Relaxed point defects in La3NbO7 (Cmcm)

Each is one defect in a periodic cell, named by the atoms that it adds and removes. Nearby atoms may have rearranged, and its site needn't be the most stable one. Unless it was free, the lattice is the bulk crystal's, which may come from another functional.

Nb in place of one O atom (La18Nb7O41, charge -1), loosely relaxed in r2SCAN:
66
Lattice="5.5972 -3.7802 7.7845 -5.5972 -3.7802 7.7845 0 -7.5605 -7.7845" pbc="T T T"
La -0.025 -7.355 -3.871
O -1.503 -7.767 -1.987
O 1.463 -7.771 -2.001
La -2.519 -9.846 -1.924
La 2.485 -9.84 -1.934
O -0.008 -3.275 -1.947
O -1.379 -5.36 -0.296
O 1.323 -5.389 -0.297
O -4.179 -9.044 -0.18
O 4.137 -9.049 -0.186
Nb -0.02 -3.843 -0.105
La -0.014 -7.503 -0.024
Nb -0.01 -11.329 0.053
O -1.403 -9.941 0.263
O 1.36 -9.917 0.259
O 0 -11.92 1.936
O -1.474 -7.353 1.938
O 1.436 -7.336 1.94
La -2.42 -5.201 1.921
La 2.379 -5.175 1.913
O -4.149 -11.23 1.962
O 4.1 -11.207 1.966
La -3.011 -9.13 1.966
La 2.98 -9.098 1.973
O -0.03 -4.396 1.953
O -1.443 -10.036 3.633
O 1.388 -10.004 3.641
O 4.194 -5.966 3.579
O -4.249 -5.943 3.599
O -1.504 -2.556 3.575
O 1.482 -2.577 3.565
La -0.011 -7.433 3.871
Nb -0.018 -3.812 3.904
Nb -0.017 -11.333 3.991
O -4.179 -9.037 4.106
O 4.14 -9.026 4.118
O -1.41 -12.851 4.161
O 1.386 -12.836 4.172
O -1.391 -5.303 4.175
O 1.347 -5.308 4.173
O -1.509 -7.74 5.78
O 1.48 -7.73 5.78
La -3.152 -6.06 5.774
La 3.124 -6.062 5.761
O -0.015 -3.267 5.823
O -0.035 -10.9 5.864
La -2.507 -9.846 5.895
La 2.468 -9.838 5.889
O 4.112 -3.957 5.931
O -4.142 -3.961 5.952
O -1.423 -5.195 7.479
O 1.404 -5.187 7.475
La -0.011 -7.314 7.641
La -0.025 -14.911 7.831
Nb -0.018 -11.431 7.992
O -1.408 -9.758 8.087
O 1.348 -9.734 8.066
O -4.068 -6.471 8.114
O 4.084 -6.401 8.1
Nb -0.021 -9.599 9.725
O -1.387 -7.432 9.719
O 1.378 -7.428 9.714
La -2.528 -5.349 9.729
La 2.507 -5.35 9.731
Nb -0.013 -11.429 11.476
La -0.006 -7.347 11.8

Nb in place of one O atom (La18Nb7O41, charge -3), loosely relaxed in r2SCAN:
66
Lattice="5.5972 -3.7802 7.7845 -5.5972 -3.7802 7.7845 0 -7.5605 -7.7845" pbc="T T T"
La -0.072 -7.657 -3.89
La 2.546 -9.803 -1.964
O -1.41 -7.831 -2.013
O 1.48 -7.766 -1.905
O -0.152 -3.193 -1.919
La -2.544 -9.903 -1.84
O -3.894 -8.389 -0.49
O -1.413 -5.358 -0.312
O 1.32 -5.371 -0.289
Nb 0.021 -11.329 0.003
La 0.011 -7.537 -0.015
Nb -0.049 -3.878 -0.049
O 1.54 -9.97 0.241
O -1.199 -9.774 0.22
O 0.024 -11.838 1.946
Nb -4.211 -11.135 1.923
La -2.959 -9.074 1.934
La 3.103 -9.071 1.938
O 1.485 -7.381 1.922
La -2.566 -5.269 1.938
La 2.459 -5.245 1.928
O -0.056 -4.4 1.936
O 3.913 -11.161 1.956
O -1.473 -7.325 1.96
O 1.457 -9.867 3.631
O -1.274 -9.784 3.643
O 4.161 -6.099 3.616
O -4.31 -5.88 3.621
O 1.601 -2.813 3.595
O -1.404 -2.507 3.627
Nb -0.004 -11.302 3.888
La 0.032 -7.611 3.898
Nb -0.01 -3.891 3.909
O 4.333 -8.976 4.138
O -1.383 -12.67 4.197
O 1.471 -12.606 4.249
O 1.308 -5.455 4.151
O -1.428 -5.289 4.183
O -3.933 -8.386 4.395
La -3.104 -6.108 5.747
O -0.075 -10.708 5.831
La -2.549 -9.814 5.773
O 1.507 -7.836 5.83
La 2.999 -6.094 5.839
O -4.185 -3.969 5.773
O 4.07 -4.008 5.843
O 0.106 -3.28 5.809
La 2.495 -9.981 5.879
O -1.425 -7.737 5.911
O -1.45 -5.001 7.413
O -1.236 -12.768 7.512
O 1.379 -5.256 7.522
Nb 0.017 -11.267 7.771
La 0.023 -7.613 7.785
La 5.509 -3.903 7.76
O -1.452 -9.924 8.047
O -4.1 -6.496 7.993
O 1.302 -9.656 8.061
O 4.1 -6.348 8.142
O 0.115 -11.693 9.728
O -1.436 -7.379 9.684
La -2.608 -5.373 9.688
O 1.424 -7.342 9.788
La 2.487 -5.307 9.767
Nb 0.004 -11.282 11.653
La -0.035 -7.643 11.66

Nb in place of one O atom (La18Nb7O41, charge +2, atomic moments summing to 0.8 μB), loosely relaxed in r2SCAN:
66
Lattice="5.5972 -3.7802 7.7845 -5.5972 -3.7802 7.7845 0 -7.5605 -7.7845" pbc="T T T"
La -0.005 -7.676 -3.903
Nb 0.004 -4.08 -3.718
O -0.001 -3.149 -1.97
La -2.52 -9.872 -1.945
La 2.489 -9.855 -1.944
O -1.5 -7.785 -1.932
O 1.487 -7.765 -1.93
O -1.369 -5.196 -0.323
O 1.426 -5.161 -0.321
O -4.22 -9.202 -0.176
O 4.159 -9.138 -0.19
Nb -0.006 -11.326 0.022
La 0.007 -7.57 -0.032
Nb 0.013 -3.77 -0.022
La -0.009 -0.145 0.039
O -1.401 -9.927 0.274
O 1.364 -9.907 0.264
O -1.418 -7.36 1.931
O 1.47 -7.354 1.929
La -2.388 -5.247 1.925
La 2.439 -5.24 1.928
O 0.027 -4.295 1.925
O -0.002 -11.878 1.955
O -4.146 -11.193 1.964
O 4.095 -11.241 1.962
La -2.971 -9.103 1.956
La 2.962 -9.145 1.958
O -4.129 -6.284 3.484
O 4.26 -6.134 3.509
O -1.395 -9.908 3.637
O -1.442 -2.459 3.602
O 1.394 -2.392 3.613
O 1.379 -9.903 3.653
Nb -0.003 -11.304 3.884
La 0.012 -7.562 3.89
Nb 0.007 -3.804 3.926
O -4.21 -9.183 4.097
O 4.17 -9.138 4.111
O 1.385 -12.751 4.187
O -1.405 -12.74 4.196
O -1.365 -5.243 4.153
O 1.416 -5.207 4.16
O -1.491 -7.733 5.808
O 1.48 -7.735 5.843
La -3.096 -6.029 5.771
La 3.095 -6.037 5.784
O -4.152 -3.973 5.806
O 4.118 -3.963 5.845
O -0.007 -3.262 5.838
O -0.007 -10.758 5.853
La -2.49 -9.838 5.895
La 2.504 -9.832 5.899
O -1.406 -5.187 7.492
O 1.392 -5.19 7.507
Nb 0.001 -11.649 7.626
La -0.031 -7.312 7.694
O -4.202 -6.134 8.039
O -1.329 -9.902 8.146
O 4.17 -6.19 8.053
O 1.466 -10.062 8.171
Nb 0.048 -10.032 9.728
O 1.371 -7.524 9.724
O -1.451 -7.393 9.722
La 2.526 -5.385 9.731
La -2.555 -5.315 9.729
La -0.04 -7.31 11.758

Nb in place of one O atom (La18Nb7O41, charge +4, atomic moments summing to 0.9 μB), loosely relaxed in r2SCAN:
66
Lattice="5.5972 -3.7802 7.7845 -5.5972 -3.7802 7.7845 0 -7.5605 -7.7845" pbc="T T T"
La -0.023 -7.651 -3.917
Nb -0.028 -3.983 -3.745
O -1.504 -7.75 -1.958
O 1.454 -7.736 -1.967
O -0.045 -3.158 -1.996
La -2.506 -9.83 -1.938
La 2.479 -9.812 -1.926
O -1.4 -5.203 -0.314
O 1.372 -5.17 -0.342
O -4.256 -9.111 -0.145
O 4.157 -9.016 -0.149
Nb -0.018 -11.289 0.032
La -0.024 -7.534 -0.044
Nb -0.026 -3.783 -0.002
La -0.004 -0.146 0.074
O -1.391 -9.896 0.26
O 1.366 -9.914 0.274
O 4.063 -11.236 1.949
La -2.953 -9.134 1.949
O -1.457 -7.372 1.938
O 1.42 -7.37 1.907
La -2.373 -5.277 1.947
La 2.336 -5.275 1.919
O -0.018 -4.278 1.921
O -0.014 -11.909 1.963
O -4.09 -11.242 1.975
La 2.921 -9.129 1.964
O 4.162 -6.321 3.395
O -4.27 -6.178 3.497
O 1.424 -2.454 3.619
O -1.442 -2.444 3.606
O -1.386 -9.882 3.662
O 1.367 -9.875 3.671
Nb -0.01 -11.273 3.842
La -0.015 -7.563 3.877
Nb -0.013 -3.81 3.947
O 4.22 -9.117 4.075
O -4.212 -9.046 4.058
O 1.357 -5.251 4.15
O -1.413 -12.697 4.212
O 1.396 -12.712 4.193
O -1.399 -5.231 4.169
O -1.517 -7.72 5.813
O 1.484 -7.724 5.843
La -3.108 -6.005 5.781
La 3.046 -5.981 5.782
O -0.013 -3.255 5.849
O 0.012 -10.758 5.873
La -2.529 -9.813 5.882
La 2.516 -9.809 5.884
O -4.148 -3.936 5.867
O 4.126 -3.926 5.862
O -1.429 -5.174 7.52
O 1.384 -5.176 7.504
Nb -0.006 -11.546 7.637
La -0.034 -7.201 7.585
O -4.211 -6.162 8.035
O 4.154 -6.173 8.027
O -1.358 -9.936 8.161
O 1.387 -10.073 8.258
Nb -0.02 -9.545 9.732
O 1.293 -7.687 9.699
La -2.588 -5.4 9.745
La 2.555 -5.395 9.723
O -1.329 -7.69 9.78
La -0.001 -7.171 11.885

Nb in place of one O atom (La18Nb7O41, charge +6, atomic moments summing to 0.9 μB), loosely relaxed in r2SCAN:
66
Lattice="5.5972 -3.7802 7.7845 -5.5972 -3.7802 7.7845 0 -7.5605 -7.7845" pbc="T T T"
O -0.968 -7.791 -5.765
La 0.033 -7.108 -3.496
La -2.579 -9.803 -2
La 2.506 -9.721 -2.026
O -1.474 -7.761 -1.953
O -0.057 -3.144 -1.928
O 1.463 -7.605 -1.732
O 1.806 -4.575 -0.376
O 4.201 -8.921 -0.292
O -1.11 -5.474 -0.331
O -4.198 -9.091 -0.231
Nb 0.01 -4.007 -0.206
La -0.02 -7.859 0.105
O -1.435 -9.957 0.307
O 1.433 -9.995 0.26
O -1.451 -2.656 0.45
O -0.028 -11.828 1.925
La 3.071 -9.112 1.933
O 1.576 -7.407 1.912
La 2.632 -5.3 1.903
La -2.495 -5.195 1.938
O 0.189 -4.216 1.897
La -2.987 -8.886 1.955
O -1.461 -7.332 1.974
Nb -0.135 -2.058 2.03
O -1.599 -2.699 3.375
O 1.21 -1.755 3.456
O 1.499 -9.999 3.587
O -1.314 -9.804 3.577
O -4.153 -6.121 3.598
O 4.259 -6.061 3.589
Nb 0.019 -11.32 3.921
La 0.035 -7.727 3.877
Nb -0.024 -3.999 4.032
O 1.292 -12.821 4.128
O -1.567 -12.459 4.212
O -4.162 -8.905 4.2
O 4.209 -8.887 4.208
O -1.252 -5.398 4.169
O 1.658 -4.857 4.18
O -4.092 -3.999 5.739
La -2.394 -9.814 5.824
O -1.391 -7.74 5.778
O 1.523 -7.707 5.843
La 3.086 -5.981 5.846
O 4.129 -3.86 5.777
O -0.063 -3.132 5.788
O 0.117 -10.776 5.858
La 2.523 -9.798 5.854
La -3.08 -6.117 5.893
La 0.002 -14.78 7.448
O -1.4 -5.205 7.47
O 1.378 -5.186 7.479
La -0.026 -7.417 7.697
Nb -0.016 -3.784 7.741
Nb 0.046 -11.278 7.804
O -1.251 -9.849 8.068
O 1.61 -10.147 8.151
O -4.403 -5.617 8.339
O 1.426 -7.348 9.644
O -0.012 -11.939 9.747
La 2.29 -5.261 9.724
La -2.358 -5.191 9.723
O -1.527 -7.212 9.752
Nb 0.006 -11.247 11.594
La 0.048 -7.673 11.595

Nb in place of one La atom (La17Nb7O42, charge +2), loosely relaxed in r2SCAN:
66
Lattice="5.5972 -3.7802 7.7845 -5.5972 -3.7802 7.7845 0 -7.5605 -7.7845" pbc="T T T"
La -0.007 -7.681 -3.931
La 2.576 -9.8 -1.96
O 1.469 -7.686 -2.009
O 0.136 -3.389 -1.97
O -1.445 -7.738 -1.898
La -2.499 -9.782 -1.846
O 4.281 -9.034 -0.288
O 1.4 -5.283 -0.27
O -1.387 -5.228 -0.219
La 0.081 -7.384 -0.066
Nb 0.048 -3.768 0.001
O 1.25 -9.804 0.218
O -4.06 -8.889 0.31
O -1.675 -10.274 0.549
Nb -2.861 -9.375 1.905
O -1.783 -7.737 1.905
La -2.631 -5.447 1.931
La 2.562 -5.27 1.943
O 0.176 -11.914 1.957
O -4.057 -11.069 1.971
O 4.122 -11.147 1.97
La 2.952 -9.117 1.963
O 1.41 -7.315 1.97
O 0.037 -4.303 1.962
O -1.641 -10.214 3.361
O -4.04 -8.829 3.541
O 1.251 -9.812 3.674
O -4.233 -6.028 3.677
O 4.248 -6.011 3.716
O -1.394 -2.328 3.692
O 1.374 -2.329 3.65
Nb 0.055 -11.414 3.903
La 0.044 -7.439 3.937
Nb -0.007 -3.785 3.883
O -1.308 -12.867 4.144
O -1.39 -5.244 4.085
O 1.509 -12.653 4.23
O 4.249 -8.93 4.213
O 1.408 -5.151 4.214
La -2.556 -9.757 5.704
O -1.488 -7.738 5.74
O -0.117 -10.871 5.82
La 2.557 -9.768 5.819
O 1.45 -7.698 5.821
La 3.129 -6.038 5.844
La -3.035 -5.969 5.851
O 4.155 -3.954 5.885
O -4.116 -3.877 5.926
O -0.14 -3.278 5.886
O -1.268 -5.332 7.535
O 1.526 -5.088 7.497
La -0.008 -15.012 7.811
Nb -0.088 -11.244 7.832
La -0.03 -7.587 7.768
Nb 0.087 -3.854 7.782
O -1.422 -9.805 7.916
O 1.344 -9.883 7.969
O 4.278 -6.137 8.024
O -4.105 -6.228 8.089
O -0.509 -11.58 9.711
O -1.429 -7.374 9.74
O 1.503 -7.43 9.697
La 2.609 -5.407 9.749
La -2.438 -5.257 9.725
Nb -0.003 -11.28 11.595
La -0.002 -7.6 11.69

One interstitial O atom (La18Nb6O43, charge -2), relaxed in r2SCAN:
67
Lattice="5.5972 -3.7802 7.7845 -5.5972 -3.7802 7.7845 0 -7.5605 -7.7845" pbc="T T T"
La -0.035 -7.538 -3.912
La -2.523 -9.831 -1.963
La 2.452 -9.815 -1.958
O -1.504 -7.746 -2.003
O 1.437 -7.731 -1.979
O -0.054 -3.386 -1.945
O -4.254 -8.93 -0.211
O 4.223 -8.917 -0.213
O -1.41 -5.378 -0.236
O 1.364 -5.327 -0.226
Nb -0.047 -3.859 -0.051
La -0.041 -7.477 -0.016
O 1.371 -9.953 0.214
O -1.37 -9.841 0.189
O 1.368 -2.503 0.293
O -0.112 -11.849 1.934
O 4.14 -11.205 1.915
La 2.866 -9.224 1.948
O -4.453 -7.498 1.945
O 4.409 -7.474 1.944
La -2.775 -5.458 1.923
La 2.719 -5.505 1.929
O -4.165 -11.172 1.951
La -2.874 -9.214 1.965
O -1.445 -7.366 1.97
O 1.373 -7.413 1.979
O -0.03 -4.357 1.956
O 1.501 -10.225 3.636
O -1.428 -2.328 3.621
O 1.344 -2.323 3.629
O -1.368 -9.981 3.698
O -4.325 -5.884 3.845
Nb -0.036 -3.779 3.809
La -0.06 -7.274 3.914
O 4.232 -5.904 3.865
Nb -0.031 -11.432 4.024
O 1.318 -12.942 4.137
O -4.24 -8.895 4.133
O 4.233 -8.949 4.093
O -1.468 -5.169 4.147
O -1.458 -12.846 4.153
O 1.388 -5.172 4.15
O 1.447 -7.698 5.721
La -2.579 -9.767 5.806
La 2.526 -9.781 5.801
O -1.514 -7.661 5.777
O -0.031 -3.313 5.815
O 0.015 -10.966 5.882
La -3.183 -6.027 5.879
La 3.078 -6.021 5.887
O -4.167 -3.911 5.948
O 4.084 -3.908 5.968
O 1.344 -5.212 7.528
O -1.522 -5.118 7.499
La -0.024 -7.569 7.718
La -0.016 -14.84 7.776
O -1.346 -9.672 7.801
O 1.293 -9.653 7.822
Nb -0.051 -3.811 7.791
Nb -0.015 -11.244 8.029
O 4.054 -6.384 8.102
O -1.492 -7.403 9.705
O 1.401 -7.387 9.72
La -2.602 -5.392 9.729
La 2.496 -5.36 9.752
Nb -0.028 -11.263 11.441
La -0.036 -7.551 11.726
